Relaxed structures: Fm-3m Rh(111) on Pm-3m PrHg(111)

4 cells of Rh(111) on 1 of PrHg(111), with [1-10] along [10-1]; the film is strained by +0.8% and +0.8% in the plane and −0.2% along its normal. The learned potential PET-MAD placed the film on the substrate, for up to three pairs of terminations. DFT then relaxed up to 6 Å on each side of the interface, with the rest of the substrate held and the rest of the film rigid, and the same atoms of each slab alone.

The interface (6 Hg, 6 Pr and 24 Rh atoms), relaxed in r2SCAN+rVV10:
36
Lattice="5.4096 0 0 -2.7048 4.6848 0 0 0 38.4" pbc="T T F"
Hg -0.007 3.113 6.952
Pr 2.698 1.552 7.836
Hg 2.698 4.677 8.9
Pr -0.006 3.119 10.151
Hg 2.703 1.562 11.209
Pr 0 0 12.403
Hg 0 3.123 13.507
Pr 2.715 1.56 14.826
Hg -2.692 4.682 15.422
Pr 0.017 3.115 17.023
Hg 2.718 1.555 18.291
Pr -2.693 4.678 18.51
Rh 0.012 3.116 19.887
Rh 1.393 0.797 20.703
Rh 4.031 0.796 20.696
Rh 2.711 3.081 20.704
Rh -1.297 2.347 22.817
Rh 1.348 2.345 22.82
Rh 0.024 4.635 22.816
Rh -2.681 4.671 22.832
Rh 0.016 1.554 24.996
Rh 2.722 1.552 24.985
Rh -1.344 3.9 24.99
Rh 1.367 3.895 24.996
Rh 1.373 0.77 27.171
Rh 4.078 0.77 27.171
Rh 0.02 3.112 27.171
Rh 2.725 3.112 27.171
Rh -1.335 2.328 29.328
Rh 1.37 2.328 29.328
Rh -2.687 4.67 29.328
Rh 0.018 4.67 29.328
Rh 0.02 1.547 31.454
Rh 2.725 1.547 31.454
Rh -1.332 3.89 31.454
Rh 1.372 3.89 31.454

The slab of Pm-3m PrHg(111) alone (6 Hg and 6 Pr atoms), relaxed in r2SCAN+rVV10:
12
Lattice="5.4096 0 0 -2.7048 4.6848 0 0 0 25.6" pbc="T T F"
Hg -0.007 3.113 6.726
Pr 2.698 1.552 7.61
Hg 2.698 4.677 8.675
Pr -0.006 3.119 9.925
Hg 2.703 1.562 10.983
Pr 0 0 12.177
Hg 0 3.123 13.282
Pr 2.713 1.561 14.362
Hg -2.685 4.68 15.479
Pr 0.008 3.128 16.538
Hg 2.66 1.601 17.879
Pr 5.375 0.034 18.6

The strained slab of Fm-3m Rh(111) alone (24 Rh atoms), relaxed in r2SCAN+rVV10:
24
Lattice="5.4096 0 0 -2.7048 4.6848 0 0 0 24" pbc="T T F"
Rh 1.328 0.774 6.62
Rh 4.034 0.773 6.62
Rh -0.023 3.116 6.621
Rh 2.682 3.116 6.62
Rh 1.326 2.337 8.745
Rh 4.03 2.335 8.746
Rh -0.027 4.678 8.746
Rh 2.678 4.678 8.746
Rh -0.027 1.559 10.901
Rh 2.677 1.556 10.902
Rh -1.38 3.899 10.902
Rh 1.326 3.9 10.902
Rh 1.327 0.776 13.096
Rh 4.032 0.776 13.096
Rh -0.026 3.119 13.096
Rh 2.679 3.119 13.096
Rh 1.324 2.334 15.254
Rh 4.029 2.334 15.254
Rh -0.028 4.677 15.254
Rh 2.676 4.677 15.254
Rh -0.026 1.554 17.38
Rh 2.679 1.554 17.38
Rh -1.379 3.896 17.38
Rh 1.326 3.896 17.38

The interface (6 Hg, 6 Pr and 24 Rh atoms), relaxed in r2SCAN+rVV10:
36
Lattice="5.4096 0 0 -2.7048 4.6848 0 0 0 38.4" pbc="T T F"
Pr 2.697 4.67 6.693
Hg -0.008 3.11 7.535
Pr 2.699 1.555 8.84
Hg 2.704 4.684 9.915
Pr -0.001 3.122 11.159
Hg 2.705 1.562 12.288
Pr 0 0 13.392
Hg 0.006 3.12 14.536
Pr 2.71 1.56 15.518
Hg 0 0.001 16.745
Pr 0.003 3.12 18.31
Hg 2.71 1.558 18.532
Rh 1.333 0.769 20.774
Rh 4.086 0.767 20.773
Rh 2.708 3.15 20.773
Rh 0.008 3.122 20.904
Rh 2.704 1.565 22.92
Rh 0.001 1.551 22.996
Rh -1.361 3.912 22.991
Rh 1.365 3.913 22.996
Rh 2.709 0.006 25.136
Rh 1.361 2.341 25.137
Rh 4.057 2.341 25.136
Rh 0.004 0.001 25.152
Rh 1.356 0.782 27.329
Rh 4.061 0.782 27.329
Rh 0.003 3.125 27.329
Rh 2.708 3.125 27.329
Rh 0.005 1.559 29.487
Rh 2.71 1.559 29.487
Rh -1.347 3.901 29.487
Rh 1.358 3.901 29.487
Rh -1.346 2.342 31.613
Rh 1.359 2.342 31.613
Rh -2.699 4.684 31.613
Rh 0.006 4.684 31.613
